Relaxed structures from a DFT study of Ta(NtBu)(NEt2)3 adsorbed on bare anatase TiO2(101)

They can include metastable forms and reference structures, such as a clean host or a free molecule. Learned potentials proposed many of the starting structures, and made any amorphous part.

A slab (C16H39N4O160TaTi80), relaxed in r2SCAN+rVV10 with the first 60 atoms held:
300
Lattice="15.2732 0 0 -6.3596 12.6643 0 0 0 37" pbc="T T F"
O 1.022 1.132 5
O 8.659 1.132 5
O -1.777 3.665 5
O 5.859 3.665 5
O 3.06 6.198 5
O 10.697 6.198 5
O 0.261 8.731 5
O 7.897 8.731 5
O -2.538 11.264 5
O 5.098 11.264 5
O 3.832 1.424 5.66
O 11.469 1.424 5.66
O 1.033 3.957 5.66
O 8.669 3.957 5.66
O -1.767 6.49 5.66
O 5.87 6.49 5.66
O 3.071 9.023 5.66
O 10.707 9.023 5.66
O 0.272 11.556 5.66
O 7.908 11.556 5.66
Ti 2.092 2.314 5.878
Ti 9.729 2.314 5.878
Ti -0.707 4.847 5.878
Ti 6.929 4.847 5.878
Ti -3.506 7.38 5.878
Ti 4.13 7.38 5.878
Ti 1.331 9.913 5.878
Ti 8.968 9.913 5.878
Ti -1.468 12.445 5.878
Ti 6.168 12.445 5.878
Ti 0.23 0.257 6.408
Ti 7.866 0.257 6.408
O 6.208 1.238 6.402
O 13.845 1.238 6.402
Ti 5.067 2.79 6.408
Ti 12.704 2.79 6.408
O 3.409 3.77 6.402
O 11.046 3.77 6.402
Ti 2.268 5.323 6.408
Ti 9.905 5.323 6.408
O 0.61 6.303 6.402
O 8.247 6.303 6.402
Ti -0.531 7.856 6.408
Ti 7.105 7.856 6.408
O -2.189 8.836 6.402
O 5.447 8.836 6.402
Ti -3.331 10.389 6.408
Ti 4.306 10.389 6.408
O -4.988 11.369 6.402
O 2.648 11.369 6.402
O 1.455 1.611 7.378
O 9.092 1.611 7.378
O -1.344 4.144 7.378
O 6.293 4.144 7.378
O 3.494 6.676 7.378
O 11.13 6.676 7.378
O 0.694 9.209 7.378
O 8.331 9.209 7.378
O -2.105 11.742 7.378
O 5.532 11.742 7.378
O 4.783 2.47 8.45
O 12.419 2.475 8.445
O 1.984 5.006 8.449
O 9.62 5.005 8.445
O 6.82 7.538 8.446
O -3.612 10.075 8.45
O 4.016 10.073 8.447
O 8.859 12.607 8.445
O -0.814 7.541 8.453
O 1.215 12.598 8.468
Ti 1.12 1.238 9.32
Ti 8.733 1.214 9.32
Ti -1.681 3.769 9.32
Ti 5.956 3.767 9.322
Ti 3.156 6.303 9.321
Ti 10.791 6.299 9.319
Ti 0.353 8.84 9.323
Ti 7.99 8.836 9.32
Ti -2.437 11.37 9.319
Ti 5.189 11.37 9.32
O 2.786 0.267 9.384
O 10.414 0.261 9.387
O -0.013 2.801 9.384
O 7.617 2.79 9.388
O 4.821 5.331 9.382
O 12.46 5.334 9.386
O 2.02 7.866 9.384
O 9.66 7.865 9.385
O -0.777 10.399 9.39
O 6.857 10.396 9.383
O 5.191 0.11 9.939
O 12.824 0.112 9.916
O 2.392 2.645 9.93
O 10.027 2.643 9.915
O -0.407 5.181 9.923
O 7.229 5.174 9.92
O -3.207 7.711 9.921
O 4.428 7.711 9.924
O 1.626 10.243 9.939
O 9.267 10.245 9.915
Ti 4.048 1.663 9.99
Ti 11.674 1.665 9.98
Ti 1.247 4.197 9.987
Ti 8.887 4.184 9.983
Ti -1.552 6.73 9.99
Ti 6.086 6.722 9.982
Ti -4.354 9.258 9.983
Ti 3.283 9.257 9.985
Ti 0.479 11.785 10.048
Ti 8.119 11.795 9.979
O 0.402 0.449 10.84
O 5.239 2.984 10.847
O 12.876 2.981 10.84
O 2.443 5.517 10.846
O 10.076 5.508 10.839
O 7.275 8.046 10.841
O 4.477 10.577 10.844
O 8.035 0.441 10.863
O -0.365 8.064 10.854
O -3.144 10.58 10.85
O 11.398 1.348 11.943
O 8.6 3.872 11.949
O 5.797 6.409 11.948
O 10.643 8.954 11.938
O 7.843 11.478 11.942
O 3.773 1.339 11.956
O 0.96 3.889 11.951
O -1.828 6.42 11.952
O 2.987 8.948 11.95
O 0.185 11.466 12.019
Ti 0.121 0.138 12.801
Ti 7.723 0.098 12.827
Ti 4.963 2.665 12.814
Ti 12.592 2.664 12.804
Ti 2.16 5.203 12.81
Ti 9.788 5.19 12.802
Ti 6.987 7.732 12.804
Ti -0.642 7.753 12.814
Ti -3.42 10.274 12.794
Ti 4.193 10.268 12.801
O 6.611 1.676 12.881
O 14.248 1.684 12.87
O 3.808 4.213 12.879
O 11.45 4.216 12.866
O 8.645 6.744 12.857
O 1.011 6.76 12.868
O -1.783 9.291 12.919
O 5.846 9.277 12.871
O -4.576 11.818 12.872
O 3.043 11.808 12.883
O 1.383 1.538 13.388
O 9.019 1.528 13.418
O -1.42 4.064 13.41
O 6.22 4.06 13.406
O 3.42 6.595 13.411
O 11.056 6.594 13.382
Ti 9.914 8.147 13.441
O 8.255 9.127 13.393
O 5.458 11.66 13.39
Ti 3.047 0.563 13.475
Ti 10.672 0.563 13.461
Ti 0.248 3.096 13.47
Ti 7.892 3.075 13.478
Ti -2.554 5.625 13.461
Ti 5.089 5.618 13.473
Ti 2.284 8.154 13.472
O 0.611 9.131 13.474
Ti 7.122 10.694 13.46
O -2.183 11.655 13.48
Ti -0.525 10.681 13.659
O 11.853 1.861 14.338
O 1.417 4.393 14.349
O 9.061 4.385 14.344
O 6.262 6.914 14.345
O -4.172 9.436 14.33
O 3.464 9.446 14.345
O 8.293 11.99 14.337
O 4.235 1.853 14.356
O -1.387 6.929 14.353
O 0.673 12.003 14.401
O 10.374 0.174 15.4
O 2.662 0.252 15.403
O -0.084 2.714 15.415
O 7.535 2.728 15.421
O 4.75 5.248 15.42
O 12.377 5.27 15.403
O 1.957 7.766 15.411
O 9.599 7.772 15.377
O 6.792 10.313 15.404
O -0.818 10.357 15.604
Ti -4.431 9.164 16.303
O 5.587 0.55 16.447
O 13.224 0.563 16.377
Ti 3.939 1.54 16.387
Ti 11.567 1.543 16.375
O 2.791 3.097 16.399
O 10.43 3.095 16.385
Ti 1.138 4.069 16.389
Ti 8.767 4.072 16.382
O -0.004 5.632 16.392
O 7.638 5.623 16.384
Ti -1.651 6.617 16.365
Ti 5.984 6.597 16.386
O 4.847 8.148 16.384
Ti 3.187 9.133 16.356
O 2.046 10.676 16.399
O 9.655 10.689 16.369
Ti 0.363 11.639 16.442
Ti 7.998 11.674 16.378
O -2.76 8.193 16.474
Ti -0.735 2.017 16.909
Ti 6.915 2.002 16.927
Ti 4.115 4.546 16.92
Ti 11.746 4.555 16.898
Ti 1.33 7.073 16.917
Ti 8.971 7.092 16.888
Ti 6.158 9.602 16.899
Ti 3.359 12.136 16.889
Ti -4.315 12.157 16.877
O -3.22 10.558 16.973
O 0.309 0.37 17.147
O 8.013 0.389 17.076
O 5.165 2.908 17.141
O 12.805 2.909 17.13
O 10.013 5.44 17.136
O 7.224 7.967 17.131
O 4.428 10.491 17.112
O 2.37 5.432 17.154
O -0.406 7.971 17.189
Ti -1.523 9.565 17.272
O 10.046 8.271 17.741
O 3.126 0.655 17.786
O 10.779 0.661 17.783
O 0.336 3.199 17.795
O 7.985 3.201 17.797
O -2.451 5.729 17.775
O 5.187 5.729 17.801
O 2.412 8.247 17.777
O 7.216 10.793 17.789
O -0.271 10.867 18.009
H -4.92 10.291 18.817
H 2.15 11.029 18.931
H 6.22 1.315 19.134
H -2.688 11.561 19.14
H -0.85 7.037 19.29
H -3.277 7.811 19.283
N -2.069 9.559 19.346
H 7.536 0.166 19.357
H 3.236 9.738 19.366
C -4.47 10.527 19.778
C 2.594 10.511 19.792
C -2.954 10.7 19.754
C 6.819 0.774 19.906
C -2.522 8.27 19.93
H 4.164 11.99 19.982
H 8.356 2.264 20.116
H 3.491 1.073 20.206
C -1.387 7.299 20.197
H 3.248 7.713 20.196
H -4.901 11.461 20.151
H 4.644 2.385 20.419
H 1.607 7.103 20.396
Ta -0.364 10.569 20.422
H -4.781 9.733 20.458
N 1.498 9.887 20.531
H -1.787 6.372 20.612
C 3.431 11.485 20.616
C 7.577 1.812 20.729
N -0.412 12.56 20.664
H -2.699 10.963 20.794
C 4.119 1.58 20.94
C 2.436 7.591 20.914
H -0.683 7.719 20.918
H -3.007 8.493 20.887
H 6.924 2.612 21.079
H 2.799 12.241 21.083
H 3.981 10.97 21.404
C 1.986 8.918 21.517
C 5.088 0.609 21.608
H 8.039 1.345 21.6
H 3.476 2.042 21.692
H 2.784 6.925 21.707
N -0.92 10.06 22.032
H 2.817 9.354 22.086
H 1.18 8.741 22.226
H -1.832 12.529 22.17
H 5.701 1.15 22.341
H -3.503 9.669 22.792
H -1.945 7.69 22.95
H -2.978 11.268 23.344
C -1.4 9.758 23.352
H -0.288 7.892 23.534
C -2.866 10.194 23.506
C -1.313 8.252 23.638
H -0.585 11.595 24.17
H 0.513 10.214 24.263
C -0.529 10.521 24.36
H -3.224 9.965 24.512
H -1.646 8.044 24.657
H -0.86 10.327 25.383

A slab (C16H39N4O160TaTi80), relaxed in r2SCAN+rVV10 with the first 60 atoms held:
300
Lattice="15.2732 0 0 -6.3596 12.6643 0 0 0 37" pbc="T T F"
O 1.022 1.132 5
O 8.659 1.132 5
O -1.777 3.665 5
O 5.859 3.665 5
O 3.06 6.198 5
O 10.697 6.198 5
O 0.261 8.731 5
O 7.897 8.731 5
O -2.538 11.264 5
O 5.098 11.264 5
O 3.832 1.424 5.66
O 11.469 1.424 5.66
O 1.033 3.957 5.66
O 8.669 3.957 5.66
O -1.767 6.49 5.66
O 5.87 6.49 5.66
O 3.071 9.023 5.66
O 10.707 9.023 5.66
O 0.272 11.556 5.66
O 7.908 11.556 5.66
Ti 2.092 2.314 5.878
Ti 9.729 2.314 5.878
Ti -0.707 4.847 5.878
Ti 6.929 4.847 5.878
Ti -3.506 7.38 5.878
Ti 4.13 7.38 5.878
Ti 1.331 9.913 5.878
Ti 8.968 9.913 5.878
Ti -1.468 12.445 5.878
Ti 6.168 12.445 5.878
Ti 0.23 0.257 6.408
Ti 7.866 0.257 6.408
O 6.208 1.238 6.402
O 13.845 1.238 6.402
Ti 5.067 2.79 6.408
Ti 12.704 2.79 6.408
O 3.409 3.77 6.402
O 11.046 3.77 6.402
Ti 2.268 5.323 6.408
Ti 9.905 5.323 6.408
O 0.61 6.303 6.402
O 8.247 6.303 6.402
Ti -0.531 7.856 6.408
Ti 7.105 7.856 6.408
O -2.189 8.836 6.402
O 5.447 8.836 6.402
Ti -3.331 10.389 6.408
Ti 4.306 10.389 6.408
O -4.988 11.369 6.402
O 2.648 11.369 6.402
O 1.455 1.611 7.378
O 9.092 1.611 7.378
O -1.344 4.144 7.378
O 6.293 4.144 7.378
O 3.494 6.676 7.378
O 11.13 6.676 7.378
O 0.694 9.209 7.378
O 8.331 9.209 7.378
O -2.105 11.742 7.378
O 5.532 11.742 7.378
O 12.419 2.474 8.448
O 1.984 5.006 8.448
O 9.621 5.005 8.445
O 6.821 7.538 8.446
O -3.612 10.076 8.449
O 4.017 10.073 8.447
O 8.859 12.607 8.446
O 4.782 2.47 8.451
O -0.814 7.541 8.452
O 1.216 12.599 8.468
Ti 1.12 1.237 9.321
Ti 8.734 1.213 9.318
Ti -1.683 3.766 9.32
Ti 5.957 3.765 9.322
Ti 3.158 6.302 9.321
Ti 10.792 6.299 9.318
Ti 0.355 8.84 9.322
Ti 7.991 8.837 9.319
Ti -2.437 11.372 9.319
Ti 5.19 11.37 9.319
O 2.786 0.267 9.385
O 10.415 0.262 9.387
O -0.013 2.8 9.384
O 7.618 2.79 9.387
O 4.823 5.33 9.383
O 12.461 5.332 9.386
O 2.021 7.865 9.384
O 9.661 7.865 9.384
O -0.777 10.399 9.391
O 6.858 10.397 9.383
O 5.19 0.11 9.94
O 12.824 0.111 9.92
O 2.392 2.644 9.931
O 10.028 2.643 9.916
O -0.406 5.18 9.922
O 7.23 5.174 9.92
O -3.206 7.71 9.92
O 4.43 7.71 9.922
O 1.627 10.243 9.938
O 9.267 10.245 9.916
Ti 4.048 1.664 9.993
Ti 11.674 1.664 9.987
Ti 1.246 4.197 9.986
Ti 8.888 4.183 9.982
Ti -1.552 6.728 9.988
Ti 6.088 6.722 9.982
Ti -4.353 9.258 9.981
Ti 3.284 9.256 9.985
Ti 8.119 11.795 9.982
Ti 0.477 11.782 10.051
O 0.404 0.449 10.842
O 5.241 2.982 10.848
O 12.877 2.98 10.843
O 2.445 5.515 10.845
O 10.078 5.509 10.838
O 7.277 8.048 10.84
O -3.146 10.582 10.849
O 4.478 10.579 10.844
O 8.04 0.442 10.864
O -0.363 8.062 10.852
O 8.605 3.87 11.947
O 5.801 6.411 11.947
O 2.992 8.948 11.948
O 10.642 8.955 11.936
O 7.844 11.479 11.946
O 3.772 1.341 11.962
O 11.396 1.346 11.952
O 0.96 3.888 11.951
O -1.826 6.417 11.95
O 0.189 11.47 12.015
Ti 0.122 0.138 12.804
Ti 7.729 0.1 12.817
Ti 4.967 2.663 12.816
Ti 12.592 2.661 12.807
Ti 2.165 5.201 12.808
Ti 9.794 5.193 12.799
Ti -0.637 7.75 12.809
Ti 6.989 7.736 12.803
Ti -3.423 10.279 12.792
Ti 4.195 10.271 12.8
O 6.616 1.677 12.879
O 14.25 1.685 12.873
O 3.813 4.212 12.878
O 11.453 4.216 12.866
O 8.648 6.746 12.856
O 1.014 6.757 12.867
O -1.782 9.292 12.915
O 5.849 9.281 12.87
O -4.576 11.82 12.878
O 3.046 11.811 12.886
O 1.385 1.538 13.393
O 9.022 1.527 13.43
O -1.417 4.063 13.414
O 6.225 4.062 13.399
O 3.425 6.594 13.404
O 11.059 6.595 13.382
Ti 9.916 8.148 13.44
O 8.257 9.129 13.397
O 5.459 11.66 13.397
Ti 3.049 0.567 13.486
Ti 10.674 0.562 13.481
Ti 0.25 3.098 13.472
Ti 7.896 3.076 13.475
Ti -2.551 5.624 13.461
Ti 5.094 5.618 13.47
Ti 2.287 8.152 13.471
O 0.614 9.129 13.466
Ti 7.123 10.695 13.467
O -2.184 11.658 13.475
Ti -0.534 10.671 13.657
O 11.856 1.86 14.346
O 1.429 4.388 14.348
O 9.067 4.388 14.341
O -1.385 6.93 14.348
O 6.264 6.918 14.344
O -4.173 9.44 14.328
O 3.468 9.449 14.34
O 8.295 11.993 14.341
O 4.244 1.853 14.362
O 0.676 12.004 14.398
O 10.383 0.166 15.426
O 2.669 0.26 15.421
O -0.074 2.716 15.419
O 7.532 2.745 15.417
O 4.762 5.247 15.417
O 12.38 5.271 15.403
O 1.97 7.763 15.403
O 9.601 7.777 15.379
O 6.794 10.319 15.412
O -0.815 10.368 15.58
Ti -4.438 9.169 16.3
O 13.234 0.569 16.384
Ti 3.952 1.537 16.4
Ti 11.574 1.545 16.382
O 2.802 3.096 16.409
O 10.442 3.102 16.381
Ti 1.152 4.073 16.386
Ti 8.784 4.085 16.374
O 0.013 5.635 16.369
O 7.647 5.632 16.382
Ti -1.634 6.614 16.359
Ti 5.989 6.605 16.383
O 4.849 8.152 16.387
Ti 3.195 9.149 16.352
O 2.056 10.694 16.383
O 9.663 10.701 16.371
Ti 0.391 11.645 16.387
Ti 8.004 11.679 16.384
O 5.596 0.547 16.452
O -2.772 8.184 16.467
Ti -0.726 2.025 16.916
Ti 6.931 2.015 16.921
Ti 4.127 4.548 16.916
Ti 11.759 4.558 16.901
Ti 1.335 7.079 16.911
Ti 8.973 7.098 16.891
Ti 6.16 9.609 16.909
Ti 3.359 12.145 16.929
Ti -4.305 12.166 16.9
O 8.019 0.407 17.035
O -3.212 10.563 16.971
O 5.177 2.908 17.149
O 12.814 2.912 17.135
O 2.387 5.442 17.143
O 10.024 5.45 17.138
O 7.225 7.971 17.135
O 4.43 10.494 17.125
O 0.318 0.377 17.16
O -0.409 7.966 17.162
Ti -1.553 9.553 17.259
O 10.034 8.291 17.742
O 3.152 0.648 17.809
O 10.79 0.68 17.8
O 0.345 3.212 17.798
O 8.008 3.21 17.789
O -2.415 5.714 17.776
O 5.195 5.732 17.798
O 2.387 8.3 17.761
O 7.224 10.798 17.796
O -0.248 10.828 17.981
H -4.809 10.468 18.771
H 6.311 0.511 18.865
H 0.527 6.68 19.042
H -1.763 7.468 19.316
H -3.437 7.978 19.287
N -2.004 9.536 19.299
H -2.538 11.559 19.403
H 8.898 0.763 19.475
H 6.931 2.03 19.588
H 3.166 7.515 19.587
C 6.78 0.959 19.748
C -2.458 8.195 19.73
H 3.226 10.008 19.749
H 3.883 11.646 19.705
C -4.384 10.511 19.771
C -2.861 10.613 19.855
N 1.792 11.512 19.913
C 8.112 0.301 20.087
H 1.221 5.432 20.101
C 0.673 6.375 20.081
Ta 0.134 10.325 20.067
C 3.136 11 20.195
H -4.759 9.621 20.277
H -4.799 11.382 20.285
H 6.053 0.882 20.549
H -0.331 6.203 20.471
N 0.866 8.772 20.507
C 2.913 7.396 20.637
C 1.398 7.472 20.874
H -2.647 10.673 20.921
H 3.282 6.426 20.977
H 8.358 0.567 21.128
C -2.523 8.001 21.237
H 3.421 8.171 21.213
H -1.683 12.534 21.26
H -2.774 6.96 21.453
H -1.56 8.229 21.692
H -3.281 8.629 21.709
C 3.484 10.922 21.68
H 4.502 10.545 21.814
N -0.479 10.938 21.894
H 2.795 10.248 22.193
H 3.429 11.9 22.162
C -1.323 12.097 22.192
C 1.164 7.178 22.367
H 6.671 0.806 22.623
H 1.448 6.143 22.574
H 0.117 7.304 22.644
H -2.233 11.765 22.715
H 0.66 9.507 22.854
C 5.701 0.521 23.034
H 1.78 7.822 22.996
H 5.063 1.406 23.058
C 0.06 10.363 23.132
H 0.749 11.079 23.602
H -1.715 9.253 23.714
H 5.857 0.199 24.063
C -0.986 9.933 24.157
H -1.528 10.776 24.588
H -0.491 9.411 24.979

A slab (C16H39N4O160TaTi80), relaxed in r2SCAN+rVV10 with the first 60 atoms held:
300
Lattice="15.2732 0 0 -6.3596 12.6643 0 0 0 37" pbc="T T F"
O 1.022 1.132 5
O 8.659 1.132 5
O -1.777 3.665 5
O 5.859 3.665 5
O 3.06 6.198 5
O 10.697 6.198 5
O 0.261 8.731 5
O 7.897 8.731 5
O -2.538 11.264 5
O 5.098 11.264 5
O 3.832 1.424 5.66
O 11.469 1.424 5.66
O 1.033 3.957 5.66
O 8.669 3.957 5.66
O -1.767 6.49 5.66
O 5.87 6.49 5.66
O 3.071 9.023 5.66
O 10.707 9.023 5.66
O 0.272 11.556 5.66
O 7.908 11.556 5.66
Ti 2.092 2.314 5.878
Ti 9.729 2.314 5.878
Ti -0.707 4.847 5.878
Ti 6.929 4.847 5.878
Ti -3.506 7.38 5.878
Ti 4.13 7.38 5.878
Ti 1.331 9.913 5.878
Ti 8.968 9.913 5.878
Ti -1.468 12.445 5.878
Ti 6.168 12.445 5.878
Ti 0.23 0.257 6.408
Ti 7.866 0.257 6.408
O 6.208 1.238 6.402
O 13.845 1.238 6.402
Ti 5.067 2.79 6.408
Ti 12.704 2.79 6.408
O 3.409 3.77 6.402
O 11.046 3.77 6.402
Ti 2.268 5.323 6.408
Ti 9.905 5.323 6.408
O 0.61 6.303 6.402
O 8.247 6.303 6.402
Ti -0.531 7.856 6.408
Ti 7.105 7.856 6.408
O -2.189 8.836 6.402
O 5.447 8.836 6.402
Ti -3.331 10.389 6.408
Ti 4.306 10.389 6.408
O -4.988 11.369 6.402
O 2.648 11.369 6.402
O 1.455 1.611 7.378
O 9.092 1.611 7.378
O -1.344 4.144 7.378
O 6.293 4.144 7.378
O 3.494 6.676 7.378
O 11.13 6.676 7.378
O 0.694 9.209 7.378
O 8.331 9.209 7.378
O -2.105 11.742 7.378
O 5.532 11.742 7.378
O 4.783 2.47 8.448
O 12.418 2.474 8.447
O 1.985 5.006 8.447
O 9.62 5.006 8.443
O 6.821 7.54 8.447
O 4.018 10.073 8.449
O 8.859 12.606 8.447
O -0.814 7.542 8.451
O -3.614 10.075 8.452
O 1.217 12.598 8.466
Ti 1.119 1.236 9.321
Ti 8.735 1.215 9.319
Ti -1.683 3.766 9.319
Ti 5.956 3.768 9.321
Ti 3.157 6.303 9.321
Ti 10.791 6.303 9.319
Ti 0.356 8.84 9.321
Ti 7.992 8.837 9.32
Ti -2.438 11.368 9.322
Ti 5.191 11.369 9.321
O 2.786 0.265 9.384
O 10.414 0.262 9.388
O -0.014 2.799 9.383
O 7.617 2.791 9.386
O 4.821 5.331 9.384
O 12.46 5.333 9.385
O 2.022 7.866 9.384
O 9.661 7.867 9.386
O -0.776 10.398 9.39
O 6.859 10.397 9.384
O 5.191 0.109 9.937
O 12.824 0.112 9.919
O 2.392 2.643 9.927
O 10.027 2.643 9.917
O -0.406 5.179 9.919
O 7.229 5.175 9.917
O -3.207 7.711 9.923
O 4.429 7.71 9.925
O 1.628 10.243 9.937
O 9.267 10.245 9.922
Ti 4.047 1.661 9.987
Ti 11.674 1.663 9.986
Ti 1.246 4.196 9.984
Ti 8.888 4.185 9.978
Ti -1.552 6.727 9.985
Ti 6.088 6.724 9.984
Ti -4.352 9.261 9.989
Ti 3.285 9.258 9.988
Ti 0.479 11.785 10.043
Ti 8.12 11.795 9.984
O 0.405 0.448 10.843
O 5.237 2.983 10.845
O 12.877 2.979 10.841
O 2.441 5.516 10.843
O 10.074 5.513 10.837
O 7.277 8.049 10.843
O 4.48 10.579 10.846
O 8.035 0.443 10.861
O -0.362 8.062 10.851
O -3.143 10.579 10.853
O 11.397 1.345 11.95
O 0.961 3.883 11.948
O 8.6 3.876 11.942
O -1.826 6.417 11.944
O 5.802 6.412 11.948
O 10.643 8.956 11.95
O 7.841 11.479 11.949
O 3.771 1.336 11.953
O 2.993 8.95 11.953
O 0.19 11.464 12.012
Ti 0.123 0.134 12.807
Ti 7.727 0.103 12.821
Ti 4.961 2.666 12.808
Ti 12.592 2.658 12.804
Ti 2.16 5.201 12.806
Ti 9.789 5.197 12.799
Ti 6.99 7.735 12.806
Ti -0.638 7.752 12.803
Ti -3.422 10.271 12.807
Ti 4.194 10.272 12.806
O 6.609 1.678 12.879
O 14.249 1.681 12.87
O 3.808 4.213 12.875
O 11.45 4.215 12.858
O 8.647 6.749 12.866
O 1.012 6.758 12.869
O -1.78 9.289 12.914
O 5.848 9.281 12.875
O -4.576 11.815 12.874
O 3.046 11.813 12.881
O 1.384 1.534 13.399
O 9.018 1.531 13.419
O -1.418 4.061 13.408
O 6.219 4.062 13.396
Ti -2.557 5.618 13.448
O 3.423 6.595 13.399
O 11.057 6.597 13.378
O 8.258 9.129 13.403
O 5.458 11.661 13.406
Ti 3.049 0.561 13.475
Ti 10.671 0.562 13.479
Ti 0.249 3.095 13.469
Ti 7.892 3.08 13.464
Ti 5.09 5.62 13.471
Ti 2.288 8.153 13.474
Ti 9.919 8.154 13.458
O 0.614 9.127 13.469
Ti 7.122 10.695 13.471
O -2.178 11.654 13.473
Ti -0.522 10.678 13.643
O 11.856 1.86 14.343
O 1.418 4.391 14.345
O 9.063 4.388 14.338
O -1.392 6.928 14.341
O 6.259 6.918 14.346
O -4.165 9.441 14.348
O 3.458 9.458 14.348
O 8.299 11.989 14.345
O 4.224 1.858 14.351
O 0.675 12.002 14.393
O 2.684 0.22 15.413
O 10.364 0.178 15.419
O -0.082 2.711 15.415
O 7.529 2.747 15.404
O 4.748 5.251 15.416
O 12.368 5.272 15.386
O 1.986 7.755 15.408
O 9.607 7.775 15.396
O 6.802 10.311 15.414
O -0.813 10.351 15.587
Ti -1.646 6.62 16.33
Ti -4.436 9.162 16.344
O 5.58 0.563 16.415
O 13.23 0.558 16.385
Ti 3.932 1.542 16.379
Ti 11.569 1.541 16.378
O 2.789 3.096 16.388
O 10.431 3.095 16.378
Ti 1.135 4.069 16.385
Ti 8.774 4.078 16.377
O 0 5.628 16.378
O 7.64 5.628 16.383
Ti 5.98 6.604 16.386
O 4.84 8.151 16.395
Ti 3.183 9.147 16.363
O 2.039 10.692 16.425
O 9.671 10.694 16.386
Ti 0.358 11.653 16.421
Ti 8.006 11.673 16.388
O -2.772 8.185 16.496
Ti -0.732 2.015 16.911
Ti 6.906 2.02 16.895
Ti 4.113 4.548 16.915
Ti 11.752 4.553 16.886
Ti 1.334 7.071 16.908
Ti 8.964 7.089 16.898
Ti 6.156 9.606 16.908
Ti 3.346 12.15 16.926
Ti -4.298 12.156 16.901
O 7.989 0.416 17.068
O 5.159 2.91 17.142
O 12.808 2.908 17.122
O 10.017 5.442 17.137
O -0.393 7.986 17.074
O 7.219 7.966 17.134
O -3.214 10.54 17.083
O 4.431 10.501 17.096
O 0.321 0.371 17.153
O 2.37 5.428 17.157
Ti -1.496 9.563 17.254
O 3.126 0.669 17.796
O 10.784 0.681 17.795
O 0.335 3.202 17.796
O 7.983 3.2 17.783
O -2.421 5.705 17.751
O 5.187 5.727 17.798
O 2.391 8.263 17.777
O 10.018 8.283 17.767
O 7.218 10.795 17.797
O -0.311 10.902 17.984
H 3.264 11.267 19.047
H 6.421 0.488 19.054
H -3.82 9.235 19.143
H -0.101 6.389 19.179
H 1.756 12.202 19.174
H 4.824 1.159 19.298
H -2.268 7.188 19.301
N -1.72 9.23 19.438
H 0.565 8.009 19.493
H 3.804 8.632 19.48
H -3.108 10.794 19.554
C 2.464 11.596 19.743
C 5.73 0.845 19.826
H 6.657 2.798 19.835
C -0.161 7.263 19.836
C -3.095 9.728 19.792
C -1.591 7.817 19.883
H 4.609 10.032 20.22
H 9.837 0.739 20.345
N 1.774 10.428 20.251
C 3.966 9.169 20.413
Ta -0.23 10.539 20.414
C 6.348 2.036 20.551
H 2.676 0.019 20.719
N -0.945 12.37 20.695
H 3.335 1.646 20.848
H 0.167 6.936 20.822
C 3.114 12.482 20.803
H -1.926 7.774 20.919
H 7.227 1.736 21.125
H 4.508 8.513 21.098
C 2.64 9.565 21.06
H 5.636 2.502 21.233
C -3.589 9.537 21.222
H 2.08 8.658 21.286
H -4.513 10.109 21.33
H 3.96 11.988 21.282
C 3.217 0.7 21.379
H -3.829 8.496 21.44
H 8.741 0.065 21.575
C 4.547 0.094 21.812
H -2.873 9.892 21.959
H 2.851 10.047 22.023
N -0.405 9.872 22.059
H 2.599 0.886 22.259
H -2.003 11.867 22.398
H 5.072 0.797 22.472
H -0.485 7.283 22.86
H -2.091 7.982 23.141
C -0.445 9.384 23.417
C -1.054 7.977 23.48
H 1.585 8.596 23.471
H 1.454 10.307 23.908
C 0.976 9.33 23.997
H -2.313 10.375 23.975
C -1.276 10.322 24.307
H -0.854 11.328 24.301
H -1.035 7.607 24.507
H 0.938 9.055 25.053
H -1.272 9.953 25.335
